Relaxed surfaces of Ni2PGe2 (P21/m)

Miller indices refer to the conventional cell with roughly a = 8.4 Å, b = 3.4 Å, c = 5.0 Å, beta = 98.9°. A slab's termination, or an adsorbate's site, needn't be the most stable one. Unless it was free, the lattice is the bulk crystal's, which may come from another functional.

A (100) slab (4 Ge, 4 Ni and 2 P atoms), relaxed in RPBE:
10
Lattice="3.5013 0 0 0 5.0544 0 0 0 21.8119" pbc="T T F"
Ge 2.626 1.139 7.47
Ge 0.875 4.328 8.313
Ni 2.626 2.851 9.251
Ni 2.626 0.368 9.891
P 0.875 1.819 10.378
P 2.626 3.834 11.434
Ni 0.875 0.23 11.921
Ni 0.875 2.801 12.561
Ge 2.626 1.324 13.499
Ge 0.875 4.513 14.341

A (100) slab with C added as an adsorbate (1 C, 8 Ge, 8 Ni and 4 P atoms), relaxed in RPBE with the first 10 atoms held:
21
Lattice="3.5013 5.0544 0 -3.5013 5.0544 0 0 0 21.8119" pbc="T T F"
Ge -0.875 6.194 6.22
Ge 2.626 6.194 6.22
Ge -2.626 4.328 7.063
Ge 0.875 4.328 7.063
Ni -0.875 2.851 8.001
Ni -0.875 7.906 8.001
Ni -0.875 5.422 8.641
Ni 2.626 5.422 8.641
P 0.875 1.819 9.128
P 0.875 6.873 9.128
P -0.863 3.852 10.218
P 2.639 3.856 10.178
Ni -2.658 5.305 10.702
Ni 0.934 5.307 10.707
Ni 0.887 2.794 11.246
Ni 0.89 7.849 11.249
Ge -0.86 6.468 12.206
Ge -0.859 1.295 12.333
Ge -2.508 4.28 13.201
Ge 0.795 4.277 13.202
C -0.855 5.207 13.669

A (100) slab with C added as an adsorbate (1 C, 8 Ge, 8 Ni and 4 P atoms), relaxed in RPBE with the first 10 atoms held:
21
Lattice="3.5013 5.0544 0 -3.5013 5.0544 0 0 0 21.8119" pbc="T T F"
Ge -0.875 6.194 6.22
Ge 2.626 6.194 6.22
Ge -2.626 4.328 7.063
Ge 0.875 4.328 7.063
Ni -0.875 2.851 8.001
Ni -0.875 7.906 8.001
Ni -0.875 5.422 8.641
Ni 2.626 5.422 8.641
P 0.875 1.819 9.128
P 0.875 6.873 9.128
P 2.626 3.856 10.124
P -0.876 3.798 10.206
Ni -2.633 5.309 10.698
Ni 0.882 5.309 10.697
Ni 0.972 2.821 11.274
Ni 0.778 7.876 11.274
Ge -0.876 1.282 12.164
Ge -0.875 5.99 12.359
C -0.875 7.903 12.652
Ge 1.225 4.207 13.378
Ge 0.526 9.263 13.377

A (100) slab with CH3 added as an adsorbate (1 C, 8 Ge, 3 H, 8 Ni and 4 P atoms), relaxed in RPBE with the first 10 atoms held:
24
Lattice="3.5013 5.0544 0 -3.5013 5.0544 0 0 0 21.8119" pbc="T T F"
Ge -0.875 6.194 6.22
Ge 2.626 6.194 6.22
Ge -2.626 4.328 7.063
Ge 0.875 4.328 7.063
Ni -0.875 2.851 8.001
Ni -0.875 7.906 8.001
Ni -0.875 5.422 8.641
Ni 2.626 5.422 8.641
P 0.875 1.819 9.128
P 0.875 6.873 9.128
P -0.853 8.87 10.15
P -0.848 3.883 10.21
Ni -2.664 5.308 10.692
Ni 0.892 5.333 10.799
Ni 0.901 2.822 11.22
Ni 0.924 7.876 11.214
Ge -0.831 1.492 12.295
Ge -0.956 6.331 12.297
Ge 1.64 4.096 13.117
Ge -2.785 4.413 13.112
H -0.266 4.191 14.921
C 0.822 4.317 14.949
H 1.074 5.31 15.341
H 1.272 3.546 15.59

A (100) slab (8 Ge, 8 Ni and 4 P atoms), relaxed in RPBE with the first 10 atoms held:
20
Lattice="3.5013 5.0544 0 -3.5013 5.0544 0 0 0 21.8119" pbc="T T F"
Ge -0.875 6.194 6.22
Ge 2.626 6.194 6.22
Ge -2.626 4.328 7.063
Ge 0.875 4.328 7.063
Ni -0.875 2.851 8.001
Ni -0.875 7.906 8.001
Ni -0.875 5.422 8.641
Ni 2.626 5.422 8.641
P 0.875 1.819 9.128
P 0.875 6.873 9.128
P -0.876 3.827 10.183
P 2.625 3.835 10.183
Ni -2.627 5.282 10.671
Ni 0.875 5.282 10.67
Ni 0.884 2.798 11.311
Ni 0.865 7.853 11.312
Ge -0.874 6.36 12.245
Ge -0.874 1.347 12.272
Ge -2.642 4.514 13.096
Ge 0.892 4.515 13.096
